Relaxed structures from a DFT study of Cl substituting for Al at the (112)[1-10] symmetric tilt grain boundary in θ-CuAl2

They can include metastable forms and reference structures, such as a clean host or a free molecule. Learned potentials proposed many of the starting structures, and made any amorphous part.

A periodic cell (Al91ClCu46), relaxed in r2SCAN with the first 26 atoms held:
138
Lattice="8.4873 4.8752 0 0 9.7504 0 0 0 24.1337" pbc="T T T"
Cu 2.206 10.492 0.028
Al 5.259 6.214 0.235
Cu 5.397 8.657 0.212
Al 5.373 11.349 0.301
Al 1.018 3.475 0.866
Al 1.043 8.431 1.056
Cu 7.33 7.245 1.544
Cu 3.241 7.186 1.645
Cu 7.439 12.091 1.563
Cu 3.236 2.311 1.651
Al 3.938 4.649 1.85
Al 6.684 4.675 1.794
Al 3.839 9.618 1.832
Al 6.823 9.653 1.849
Cu 1.075 7.252 22.241
Cu 5.279 7.357 22.188
Al 4.603 9.841 22.171
Cu 5.276 12.266 22.185
Cu 1.073 2.346 22.286
Al 7.438 8.477 22.813
Al 7.352 13.242 23.09
Al 3.236 3.047 23.456
Al 3.141 7.976 23.458
Al 8.261 5.855 23.911
Al 8.46 10.733 23.936
Cu 2.489 5.522 24.067
Al 1.089 1.109 2.402
Al 1.131 5.88 2.391
Al 5.325 7.296 3.085
Al 5.341 12.131 3.069
Cu 7.458 6.047 3.727
Al 2.419 3.537 3.819
Cu 3.23 6.005 3.81
Al 2.44 8.407 3.817
Al 8.252 8.431 3.776
Cu 3.216 10.899 3.822
Cu 7.484 10.937 3.787
Al 8.259 13.332 3.755
Al 5.35 4.743 4.439
Al 5.343 9.62 4.452
Al 1.097 1.233 5.215
Al 1.112 6.105 5.211
Cu 7.47 4.844 5.813
Al 6.699 7.278 5.834
Cu 7.459 9.726 5.838
Al 6.691 12.174 5.847
Al 3.987 2.376 5.89
Cu 3.22 4.808 5.894
Al 3.985 7.249 5.89
Cu 3.236 9.685 5.879
Al 1.099 3.583 6.523
Al 1.105 8.466 6.5
Al 5.35 4.884 7.237
Al 5.344 9.768 7.287
Al 8.272 6.154 7.862
Cu 7.468 8.528 7.902
Al 2.475 10.95 7.931
Al 8.273 10.99 7.884
Cu 7.5 13.407 7.922
Cu 3.224 3.618 7.995
Al 2.445 6.04 7.992
Cu 3.203 8.476 7.978
Al 5.312 7.229 8.562
Al 5.365 12.12 8.592
Al 1.075 3.695 9.34
Al 1.089 8.368 9.273
Al 6.605 4.99 9.732
Al 4.074 9.654 9.949
Al 6.835 9.888 9.87
Cu 3.266 2.359 10.078
Al 3.847 4.789 10.121
Cu 3.197 7.241 10.135
Cu 7.331 7.425 10.071
Cu 7.376 12.283 10.149
Cl 1.105 10.136 10.848
Al 0.996 6.168 10.97
Al 5.372 6.712 11.37
Al 5.268 11.548 11.415
Al 0.068 3.72 11.848
Cu 5.927 4.26 11.951
Cu 6.003 9.095 12.014
Al 8.315 13.512 12.014
Cu 3.133 5.958 12.311
Al 3.263 8.392 12.327
Al 3.094 3.234 12.374
Al 7.416 11.001 13.15
Al 7.372 6.154 13.287
Cu 1.113 7.396 13.619
Cu 1.018 2.497 13.728
Cu 5.209 7.409 13.736
Cu 5.261 12.331 13.737
Al 1.59 4.951 13.866
Al 4.568 9.976 13.937
Al 4.539 4.98 14.008
Al 1.818 9.914 13.964
Al 7.344 8.659 14.512
Al 7.376 13.462 14.575
Al 3.134 2.484 15.159
Al 3.141 7.303 15.176
Al 0.232 1.28 15.901
Cu 1.001 3.692 15.895
Al 0.25 6.17 15.874
Al 6.037 6.201 15.918
Cu 1.028 8.548 15.874
Cu 5.241 8.6 15.914
Al 6.065 11.069 15.923
Cu 5.256 3.699 15.951
Al 3.128 4.995 16.568
Al 3.129 9.879 16.551
Al 7.364 8.527 17.321
Al 7.387 13.377 17.352
Al 1.783 2.456 17.967
Cu 1.012 4.891 17.958
Cu 5.257 4.926 17.994
Al 1.773 7.331 17.964
Al 4.474 7.362 17.99
Cu 1.016 9.767 17.953
Cu 5.244 9.804 17.993
Al 4.477 12.236 17.998
Al 7.388 6.175 18.606
Al 7.381 11.036 18.622
Al 3.138 4.846 19.391
Al 3.13 9.717 19.381
Cu 1.003 1.228 20.035
Al 0.201 3.602 20.012
Cu 1.003 6.1 20.027
Al 0.221 8.485 20.027
Al 6.046 3.673 20.067
Cu 5.265 6.141 20.065
Al 6.03 8.556 20.072
Cu 5.26 11.003 20.08
Al 3.128 2.494 20.698
Al 3.132 7.378 20.695
Al 7.383 5.934 21.392
Al 7.393 10.926 21.412
Al 1.724 4.744 21.921
Al 1.764 9.653 21.93
Al 4.545 4.926 22.088

A periodic cell (Al91ClCu46), relaxed in r2SCAN with the first 26 atoms held:
138
Lattice="8.4873 4.8752 0 0 9.7504 0 0 0 24.1337" pbc="T T T"
Cu 2.206 10.492 0.028
Al 5.259 6.214 0.235
Cu 5.397 8.657 0.212
Al 5.373 11.349 0.301
Al 1.018 3.475 0.866
Al 1.043 8.431 1.056
Cu 7.33 7.245 1.544
Cu 3.241 7.186 1.645
Cu 7.439 12.091 1.563
Cu 3.236 2.311 1.651
Al 3.938 4.649 1.85
Al 6.684 4.675 1.794
Al 3.839 9.618 1.832
Al 6.823 9.653 1.849
Cu 1.075 7.252 22.241
Cu 5.279 7.357 22.188
Al 4.603 9.841 22.171
Cu 5.276 12.266 22.185
Cu 1.073 2.346 22.286
Al 7.438 8.477 22.813
Al 7.352 13.242 23.09
Al 3.236 3.047 23.456
Al 3.141 7.976 23.458
Al 8.261 5.855 23.911
Al 8.46 10.733 23.936
Cu 2.489 5.522 24.067
Al 1.081 1.111 2.399
Al 1.128 5.876 2.384
Al 5.318 7.289 3.076
Al 5.343 12.123 3.073
Cu 7.444 6.034 3.737
Al 2.41 3.531 3.806
Cu 3.219 6.003 3.806
Al 2.429 8.402 3.817
Al 8.243 8.42 3.771
Cu 3.213 10.892 3.823
Cu 7.487 10.927 3.786
Al 8.248 13.322 3.765
Al 5.336 4.731 4.449
Al 5.34 9.605 4.448
Al 1.084 1.204 5.2
Al 1.102 6.089 5.209
Cu 7.455 4.837 5.835
Al 6.693 7.264 5.845
Cu 7.45 9.698 5.841
Al 6.679 12.157 5.837
Al 3.989 2.368 5.879
Cu 3.211 4.797 5.882
Al 3.992 7.244 5.877
Cu 3.221 9.681 5.883
Al 1.073 3.542 6.466
Al 1.087 8.442 6.495
Al 5.33 4.911 7.274
Al 5.332 9.761 7.29
Al 8.245 11.002 7.846
Al 2.456 6.061 7.936
Al 8.217 6.107 7.948
Cu 7.442 8.475 7.919
Al 2.411 10.935 7.935
Cu 7.444 13.388 7.919
Cu 3.199 3.583 7.951
Cu 3.217 8.467 7.96
Al 5.32 12.117 8.617
Al 5.351 7.224 8.671
Al 1.057 3.543 9.211
Al 1.075 8.694 9.264
Al 6.734 9.853 9.789
Al 6.743 4.928 9.894
Al 3.848 4.734 10.009
Al 3.795 9.727 10.002
Cu 3.194 2.348 10.113
Cu 3.231 7.25 10.104
Cu 7.388 12.257 10.151
Al 1.014 6.106 10.329
Cu 7.387 7.373 10.271
Al 1.125 1.244 10.908
Al 5.307 11.523 11.436
Al 5.243 6.393 11.481
Cu 5.457 8.843 11.586
Al 0.447 3.85 11.779
Al 0.276 8.598 11.855
Cu 2.754 5.752 12.09
Cu 6.367 4.034 12.158
Al 3.118 3.193 12.397
Al 3.166 8.201 12.39
Al 7.53 6.175 12.943
Cl 7.572 10.118 13.003
Cu 1.089 2.482 13.706
Cu 1.237 7.355 13.743
Cu 5.3 7.42 13.719
Cu 5.18 12.307 13.747
Al 4.641 5.01 13.843
Al 4.54 9.929 13.846
Al 1.82 9.902 13.883
Al 1.905 4.97 14.156
Al 7.431 13.405 14.448
Al 7.43 8.396 14.581
Al 3.152 2.467 15.195
Al 3.236 7.341 15.25
Al 0.25 1.24 15.866
Cu 1.005 3.666 15.928
Cu 5.287 3.727 15.895
Al 6.048 6.178 15.896
Cu 1.056 8.573 15.863
Cu 5.316 8.64 15.869
Al 6.05 11.092 15.911
Al 0.247 6.198 15.957
Al 3.165 4.979 16.609
Al 3.165 9.861 16.555
Al 7.385 8.549 17.343
Al 7.404 13.423 17.294
Cu 1.031 9.78 17.949
Al 1.81 2.452 17.972
Cu 1.044 4.899 17.991
Cu 5.271 4.927 17.982
Al 1.804 7.343 17.968
Al 4.525 7.381 17.959
Cu 5.27 9.816 17.994
Al 4.511 12.242 17.976
Al 7.395 6.183 18.6
Al 7.399 11.067 18.606
Al 3.152 4.852 19.408
Al 3.149 9.734 19.371
Cu 1.014 1.231 20.032
Al 0.205 3.606 20.018
Cu 1.01 6.118 20.04
Al 0.221 8.498 20.01
Al 6.042 3.683 20.063
Cu 5.266 6.152 20.056
Al 6.036 8.566 20.078
Cu 5.273 11.013 20.08
Al 3.134 2.496 20.701
Al 3.14 7.392 20.691
Al 7.384 5.939 21.38
Al 7.398 10.925 21.41
Al 1.724 4.745 21.925
Al 1.75 9.655 21.935
Al 4.543 4.928 22.081

A periodic cell (Al91ClCu46), relaxed in r2SCAN with the first 26 atoms held:
138
Lattice="8.4873 4.8752 0 0 9.7504 0 0 0 24.1337" pbc="T T T"
Cu 2.206 10.492 0.028
Al 5.259 6.214 0.235
Cu 5.397 8.657 0.212
Al 5.373 11.349 0.301
Al 1.018 3.475 0.866
Al 1.043 8.431 1.056
Cu 7.33 7.245 1.544
Cu 3.241 7.186 1.645
Cu 7.439 12.091 1.563
Cu 3.236 2.311 1.651
Al 3.938 4.649 1.85
Al 6.684 4.675 1.794
Al 3.839 9.618 1.832
Al 6.823 9.653 1.849
Cu 1.075 7.252 22.241
Cu 5.279 7.357 22.188
Al 4.603 9.841 22.171
Cu 5.276 12.266 22.185
Cu 1.073 2.346 22.286
Al 7.438 8.477 22.813
Al 7.352 13.242 23.09
Al 3.236 3.047 23.456
Al 3.141 7.976 23.458
Al 8.261 5.855 23.911
Al 8.46 10.733 23.936
Cu 2.489 5.522 24.067
Al 1.083 1.107 2.406
Al 1.128 5.883 2.388
Al 5.316 7.297 3.08
Al 5.345 12.126 3.074
Cu 7.439 6.043 3.735
Al 2.415 3.533 3.813
Cu 3.221 6.007 3.8
Al 2.431 8.407 3.814
Al 8.248 8.425 3.776
Cu 3.215 10.895 3.826
Cu 7.491 10.932 3.784
Al 8.248 13.328 3.761
Al 5.334 4.737 4.447
Al 5.342 9.618 4.447
Al 1.083 1.226 5.204
Al 1.109 6.097 5.218
Cu 7.455 4.844 5.82
Al 6.692 7.279 5.848
Cu 7.454 9.707 5.837
Al 6.681 12.15 5.842
Al 3.974 2.377 5.893
Cu 3.22 4.801 5.878
Al 3.977 7.241 5.881
Cu 3.215 9.686 5.885
Al 1.086 3.582 6.504
Al 1.091 8.451 6.5
Al 5.328 4.882 7.267
Al 5.33 9.763 7.258
Al 2.459 6.073 7.942
Al 8.243 6.082 7.9
Cu 7.486 8.514 7.931
Al 8.268 11.021 7.864
Cu 7.449 13.383 7.901
Cu 3.176 3.608 7.985
Cu 3.223 8.468 7.971
Al 2.419 10.915 7.96
Al 5.359 7.225 8.591
Al 5.308 12.127 8.593
Al 1.073 3.42 9.288
Al 1.087 8.515 9.277
Al 6.617 9.882 9.719
Al 6.741 4.941 9.85
Al 3.985 4.745 10.013
Al 3.821 9.72 10.021
Cu 3.191 2.344 10.129
Cu 3.3 7.253 10.102
Cu 7.38 7.326 10.115
Cu 7.354 12.299 10.143
Cl 0.919 5.174 10.866
Al 1.096 1.421 11.199
Al 5.299 11.578 11.389
Al 5.371 6.529 11.462
Cu 5.585 9.035 11.725
Al 0.309 8.66 11.798
Cu 6.35 4.095 12.133
Al 8.034 8.59 12.073
Cu 3.047 5.818 12.178
Al 3.131 3.209 12.403
Al 3.17 8.266 12.351
Al 7.395 11.09 13.224
Al 7.44 6.099 13.314
Cu 1.037 2.552 13.668
Cu 1.134 7.346 13.695
Cu 5.316 7.483 13.735
Cu 5.229 12.303 13.74
Al 4.67 5.027 13.884
Al 1.771 9.927 13.858
Al 4.513 9.947 13.89
Al 1.786 4.97 14.058
Al 7.409 13.48 14.535
Al 7.405 8.699 14.639
Al 3.151 2.47 15.179
Al 3.195 7.344 15.181
Al 0.258 1.281 15.879
Cu 1.026 3.666 15.939
Cu 5.271 3.723 15.921
Al 0.25 6.187 15.919
Al 6.051 6.214 15.922
Cu 1.053 8.577 15.854
Cu 5.263 8.625 15.913
Al 6.053 11.079 15.889
Al 3.153 5.011 16.56
Al 3.146 9.88 16.555
Al 7.392 13.4 17.319
Al 7.381 8.518 17.381
Cu 1.02 9.771 17.942
Al 1.802 2.453 17.984
Cu 1.037 4.904 17.979
Cu 5.257 4.929 17.983
Al 1.79 7.345 17.966
Al 4.494 7.378 17.981
Cu 5.271 9.82 17.992
Al 4.491 12.244 17.986
Al 7.388 6.168 18.613
Al 7.399 11.058 18.617
Al 3.147 4.846 19.401
Al 3.141 9.729 19.373
Cu 1.007 1.224 20.031
Al 0.214 3.6 20.023
Cu 1.01 6.114 20.038
Al 0.216 8.492 20.015
Al 6.043 3.679 20.062
Cu 5.263 6.147 20.06
Al 6.043 8.562 20.079
Cu 5.27 11.009 20.079
Al 3.132 2.493 20.702
Al 3.136 7.388 20.693
Al 7.381 5.938 21.387
Al 7.398 10.925 21.415
Al 1.732 4.745 21.921
Al 1.751 9.653 21.935
Al 4.54 4.928 22.084

A periodic cell (Al91ClCu46), relaxed in r2SCAN with the first 26 atoms held:
138
Lattice="8.4873 4.8752 0 0 9.7504 0 0 0 24.1337" pbc="T T T"
Cu 2.206 10.492 0.028
Al 5.259 6.214 0.235
Cu 5.397 8.657 0.212
Al 5.373 11.349 0.301
Al 1.018 3.475 0.866
Al 1.043 8.431 1.056
Cu 7.33 7.245 1.544
Cu 3.241 7.186 1.645
Cu 7.439 12.091 1.563
Cu 3.236 2.311 1.651
Al 3.938 4.649 1.85
Al 6.684 4.675 1.794
Al 3.839 9.618 1.832
Al 6.823 9.653 1.849
Cu 1.075 7.252 22.241
Cu 5.279 7.357 22.188
Al 4.603 9.841 22.171
Cu 5.276 12.266 22.185
Cu 1.073 2.346 22.286
Al 7.438 8.477 22.813
Al 7.352 13.242 23.09
Al 3.236 3.047 23.456
Al 3.141 7.976 23.458
Al 8.261 5.855 23.911
Al 8.46 10.733 23.936
Cu 2.489 5.522 24.067
Al 1.081 1.114 2.403
Al 1.128 5.879 2.39
Al 5.322 7.285 3.087
Al 5.337 12.117 3.073
Cu 7.45 6.028 3.736
Al 2.413 3.525 3.813
Cu 3.228 5.995 3.809
Al 2.435 8.395 3.818
Al 8.245 8.413 3.776
Cu 3.208 10.884 3.828
Cu 7.477 10.917 3.788
Al 8.248 13.312 3.76
Al 5.341 4.724 4.444
Al 5.329 9.603 4.456
Al 1.079 1.202 5.216
Al 1.101 6.066 5.198
Cu 7.454 4.81 5.828
Al 6.695 7.242 5.841
Cu 7.448 9.694 5.841
Al 6.676 12.137 5.848
Al 3.966 2.349 5.899
Cu 3.214 4.791 5.886
Al 3.981 7.235 5.896
Cu 3.207 9.666 5.894
Al 1.082 3.542 6.516
Al 1.086 8.422 6.478
Al 5.338 4.869 7.254
Al 5.313 9.729 7.276
Al 8.231 6.085 7.919
Cu 7.453 8.47 7.895
Al 8.249 10.95 7.888
Cu 7.466 13.355 7.936
Cu 3.197 3.597 7.964
Al 2.438 6.029 7.967
Cu 3.189 8.453 7.994
Al 2.409 10.93 7.978
Al 5.324 7.205 8.617
Al 5.318 12.089 8.585
Al 1.064 8.237 9.215
Al 1.044 3.747 9.312
Al 6.574 4.89 9.78
Al 6.689 9.834 9.76
Al 3.954 9.706 9.98
Cu 3.212 2.387 10.099
Al 3.802 4.815 10.067
Cu 3.225 7.245 10.147
Cu 7.385 7.354 10.101
Cu 7.372 12.167 10.163
Al 1.036 6.059 10.851
Al 1.169 1.868 11.238
Cl 0.761 9.468 11.222
Al 5.252 11.655 11.361
Al 5.435 6.554 11.459
Cu 5.752 9.125 11.849
Al 8.212 8.794 11.932
Cu 6.46 4.116 12.158
Cu 3.118 5.979 12.305
Al 3.185 3.345 12.397
Al 3.309 8.407 12.36
Al 7.482 11.278 12.829
Al 7.386 6.21 13.436
Cu 1.044 2.554 13.627
Cu 1.193 7.419 13.65
Cu 5.281 7.513 13.746
Cu 5.252 12.358 13.728
Al 1.54 5.002 13.813
Al 4.711 5.06 13.907
Al 4.643 10.029 13.914
Al 1.942 9.999 14.017
Al 7.364 8.868 14.534
Al 7.446 13.485 14.499
Al 3.162 2.546 15.174
Al 3.195 7.349 15.192
Cu 1.058 8.6 15.836
Al 0.259 1.337 15.898
Cu 1.032 3.735 15.855
Cu 5.292 3.764 15.908
Al 0.277 6.22 15.866
Al 6.053 6.267 15.943
Cu 5.275 8.671 15.914
Al 6.096 11.136 15.916
Al 3.157 5.039 16.546
Al 3.152 9.928 16.563
Al 7.399 8.565 17.321
Al 7.41 13.422 17.302
Cu 1.038 4.931 17.944
Cu 1.025 9.8 17.939
Al 1.796 2.494 17.956
Cu 5.276 4.954 17.983
Al 1.784 7.365 17.952
Al 4.486 7.401 17.98
Cu 5.268 9.847 17.992
Al 4.5 12.276 17.977
Al 7.398 6.21 18.606
Al 7.403 11.084 18.606
Al 3.149 4.861 19.378
Al 3.138 9.739 19.38
Cu 1.013 1.248 20.029
Al 0.208 3.623 19.989
Cu 1.015 6.121 20.026
Al 0.223 8.504 20.012
Al 6.047 3.692 20.066
Cu 5.267 6.16 20.057
Al 6.037 8.575 20.072
Cu 5.268 11.024 20.075
Al 3.133 2.511 20.697
Al 3.135 7.395 20.693
Al 7.388 5.945 21.384
Al 7.399 10.924 21.405
Al 1.724 4.747 21.917
Al 1.76 9.66 21.929
Al 4.546 4.929 22.082

A periodic cell (Al91ClCu46), relaxed in r2SCAN with the first 26 atoms held:
138
Lattice="8.4873 4.8752 0 0 9.7504 0 0 0 24.1337" pbc="T T T"
Cu 2.206 10.492 0.028
Al 5.259 6.214 0.235
Cu 5.397 8.657 0.212
Al 5.373 11.349 0.301
Al 1.018 3.475 0.866
Al 1.043 8.431 1.056
Cu 7.33 7.245 1.544
Cu 3.241 7.186 1.645
Cu 7.439 12.091 1.563
Cu 3.236 2.311 1.651
Al 3.938 4.649 1.85
Al 6.684 4.675 1.794
Al 3.839 9.618 1.832
Al 6.823 9.653 1.849
Cu 1.075 7.252 22.241
Cu 5.279 7.357 22.188
Al 4.603 9.841 22.171
Cu 5.276 12.266 22.185
Cu 1.073 2.346 22.286
Al 7.438 8.477 22.813
Al 7.352 13.242 23.09
Al 3.236 3.047 23.456
Al 3.141 7.976 23.458
Al 8.261 5.855 23.911
Al 8.46 10.733 23.936
Cu 2.489 5.522 24.067
Al 1.079 1.107 2.402
Al 1.122 5.882 2.39
Al 5.319 7.303 3.079
Al 5.34 12.134 3.076
Cu 7.443 6.053 3.744
Al 2.416 3.547 3.816
Cu 3.223 6.018 3.797
Al 2.43 8.417 3.816
Al 8.246 8.438 3.792
Cu 3.212 10.905 3.825
Cu 7.482 10.941 3.798
Al 8.25 13.343 3.765
Al 5.348 4.746 4.455
Al 5.342 9.621 4.46
Al 1.09 1.246 5.207
Al 1.11 6.117 5.221
Cu 7.478 4.864 5.846
Al 3.988 2.417 5.867
Cu 3.227 4.848 5.887
Al 3.989 7.274 5.873
Al 6.695 7.304 5.873
Cu 3.216 9.712 5.893
Cu 7.461 9.737 5.87
Al 6.693 12.182 5.863
Al 1.095 3.596 6.489
Al 1.095 8.461 6.512
Al 5.358 4.957 7.272
Al 5.356 9.81 7.277
Al 8.244 6.158 7.917
Al 2.439 11.015 7.932
Cu 7.475 13.412 7.939
Cu 3.247 3.678 7.977
Al 2.452 6.105 7.96
Cu 3.223 8.502 7.965
Cu 7.463 8.569 7.975
Al 8.233 11.018 7.958
Al 5.354 12.169 8.549
Al 5.364 7.285 8.626
Al 1.121 3.888 9.214
Al 1.115 8.495 9.285
Al 4.083 9.827 9.819
Al 6.699 4.994 9.851
Cu 3.177 2.448 10.091
Cu 3.245 7.272 10.078
Al 6.791 9.837 10.056
Al 3.901 4.841 10.166
Cu 7.469 7.388 10.175
Cu 7.421 12.247 10.164
Al 1.072 1.211 10.432
Al 1.136 6.242 10.936
Al 5.282 11.772 11.29
Al 5.314 6.838 11.366
Al 0.554 3.743 11.729
Al 0.121 8.762 11.789
Cu 6.171 4.301 12.101
Cu 6.704 8.685 12.265
Al 3.194 3.285 12.429
Cu 3.177 6.231 12.413
Cl 3.241 9.576 12.491
Al 7.605 6.278 12.841
Al 7.455 11.04 12.856
Cu 1.014 7.316 13.609
Al 5.101 9.849 13.739
Cu 5.298 12.299 13.698
Cu 1.128 2.563 13.773
Cu 5.365 7.289 13.778
Al 1.442 9.89 13.814
Al 1.777 5.003 13.974
Al 4.596 4.987 13.986
Al 7.372 13.539 14.441
Al 7.456 8.618 14.61
Al 3.163 7.278 15.083
Al 3.205 2.458 15.194
Cu 1.042 8.551 15.797
Al 0.234 1.311 15.918
Cu 1.045 3.702 15.928
Cu 5.301 3.699 15.928
Al 0.222 6.173 15.873
Cu 5.228 8.596 15.869
Al 6.037 11.067 15.934
Al 6.061 6.186 15.956
Al 3.135 9.857 16.495
Al 3.16 5.007 16.57
Al 7.406 13.383 17.294
Al 7.362 8.523 17.355
Al 1.778 7.333 17.931
Cu 1.028 9.757 17.917
Al 1.807 2.446 17.97
Cu 1.022 4.901 17.969
Cu 5.262 4.912 18.001
Al 4.486 7.353 17.97
Cu 5.248 9.787 17.983
Al 4.498 12.23 17.982
Al 7.392 6.154 18.598
Al 7.384 11.042 18.612
Al 3.145 4.849 19.395
Al 3.13 9.71 19.352
Cu 1.007 1.216 20.021
Al 0.21 3.596 20.014
Cu 1.007 6.105 20.027
Al 0.224 8.487 20
Al 6.049 3.667 20.061
Cu 5.268 6.14 20.065
Al 6.033 8.553 20.072
Cu 5.258 10.996 20.072
Al 3.127 2.487 20.696
Al 3.136 7.38 20.693
Al 7.386 5.934 21.382
Al 7.395 10.928 21.406
Al 1.729 4.745 21.918
Al 1.756 9.652 21.928
Al 4.544 4.922 22.081

A periodic cell (Al91ClCu46), relaxed in r2SCAN with the first 26 atoms held:
138
Lattice="8.4873 4.8752 0 0 9.7504 0 0 0 24.1337" pbc="T T T"
Cu 2.206 10.492 0.028
Al 5.259 6.214 0.235
Cu 5.397 8.657 0.212
Al 5.373 11.349 0.301
Al 1.018 3.475 0.866
Al 1.043 8.431 1.056
Cu 7.33 7.245 1.544
Cu 3.241 7.186 1.645
Cu 7.439 12.091 1.563
Cu 3.236 2.311 1.651
Al 3.938 4.649 1.85
Al 6.684 4.675 1.794
Al 3.839 9.618 1.832
Al 6.823 9.653 1.849
Cu 1.075 7.252 22.241
Cu 5.279 7.357 22.188
Al 4.603 9.841 22.171
Cu 5.276 12.266 22.185
Cu 1.073 2.346 22.286
Al 7.438 8.477 22.813
Al 7.352 13.242 23.09
Al 3.236 3.047 23.456
Al 3.141 7.976 23.458
Al 8.261 5.855 23.911
Al 8.46 10.733 23.936
Cu 2.489 5.522 24.067
Al 1.084 1.108 2.401
Al 1.128 5.881 2.388
Al 5.322 7.287 3.087
Al 5.344 12.121 3.07
Cu 7.45 6.036 3.732
Al 2.413 3.53 3.818
Cu 3.226 6.001 3.806
Al 2.431 8.402 3.813
Al 8.246 8.421 3.782
Cu 3.214 10.893 3.822
Cu 7.486 10.919 3.796
Al 8.25 13.319 3.759
Al 5.344 4.728 4.446
Al 5.345 9.605 4.46
Al 1.086 1.217 5.209
Al 1.108 6.075 5.211
Cu 7.462 4.828 5.824
Al 6.708 7.264 5.85
Al 3.996 2.37 5.88
Cu 3.223 4.8 5.89
Al 4 7.242 5.877
Cu 3.218 9.687 5.878
Cu 7.463 9.701 5.867
Al 6.697 12.145 5.855
Al 1.098 3.559 6.517
Al 1.082 8.427 6.481
Al 5.344 4.887 7.268
Al 5.341 9.774 7.285
Al 2.396 6.07 7.934
Al 8.265 6.107 7.896
Cu 3.194 8.463 7.927
Cu 7.469 8.491 7.94
Cu 7.465 13.367 7.921
Cu 3.227 3.597 7.97
Al 2.433 10.947 7.957
Al 8.228 10.985 7.952
Al 5.322 7.246 8.6
Al 5.36 12.1 8.646
Al 1.105 3.612 9.315
Al 1.072 8.674 9.261
Al 6.678 4.966 9.771
Al 3.903 9.672 9.923
Al 6.775 9.789 9.895
Al 3.781 4.871 9.999
Cu 3.267 2.354 10.101
Cu 3.165 7.298 10.1
Cu 7.448 7.317 10.142
Cu 7.388 12.244 10.225
Al 1.063 6.057 10.659
Al 1.247 1.366 11.091
Al 5.364 6.718 11.369
Al 5.225 11.291 11.472
Cu 5.414 3.974 11.594
Al 0.325 8.646 11.79
Al 0.109 3.794 11.876
Cu 6.191 8.983 12.158
Cu 3.148 5.99 12.27
Al 3.197 8.449 12.277
Al 3.115 3.251 12.372
Al 7.546 11.084 12.867
Cl 7.396 5.166 13.009
Cu 1.128 2.517 13.675
Cu 1.166 7.372 13.655
Cu 5.109 7.411 13.737
Cu 5.258 12.275 13.712
Al 1.678 4.965 13.905
Al 4.577 9.928 13.942
Al 1.876 9.957 13.934
Al 4.525 4.977 13.991
Al 7.36 8.521 14.452
Al 7.412 13.2 14.588
Al 3.173 2.491 15.173
Al 3.134 7.327 15.237
Cu 1.024 8.596 15.839
Al 0.24 1.312 15.89
Cu 1.008 3.693 15.874
Cu 5.303 3.711 15.902
Al 0.262 6.153 15.879
Al 6.04 6.217 15.929
Cu 5.255 8.601 15.908
Al 6.068 11.04 15.922
Al 3.147 4.974 16.567
Al 3.14 9.878 16.57
Al 7.376 8.554 17.297
Al 7.401 13.424 17.33
Al 1.788 2.46 17.947
Al 1.777 7.352 17.947
Cu 1.025 4.907 17.951
Cu 5.26 4.926 17.991
Al 4.495 7.365 17.985
Cu 1.029 9.783 17.953
Cu 5.257 9.812 17.998
Al 4.496 12.245 17.973
Al 7.389 6.196 18.593
Al 7.389 11.06 18.612
Al 3.146 4.853 19.384
Al 3.134 9.735 19.382
Cu 1.004 1.242 20.032
Al 0.207 3.617 19.999
Cu 1.014 6.112 20.023
Al 0.221 8.496 20.016
Al 6.047 3.678 20.063
Cu 5.267 6.148 20.064
Al 6.03 8.566 20.075
Cu 5.262 11.013 20.079
Al 3.132 2.501 20.695
Al 3.136 7.388 20.691
Al 7.384 5.938 21.384
Al 7.398 10.926 21.401
Al 1.722 4.747 21.92
Al 1.755 9.656 21.931
Al 4.549 4.926 22.085
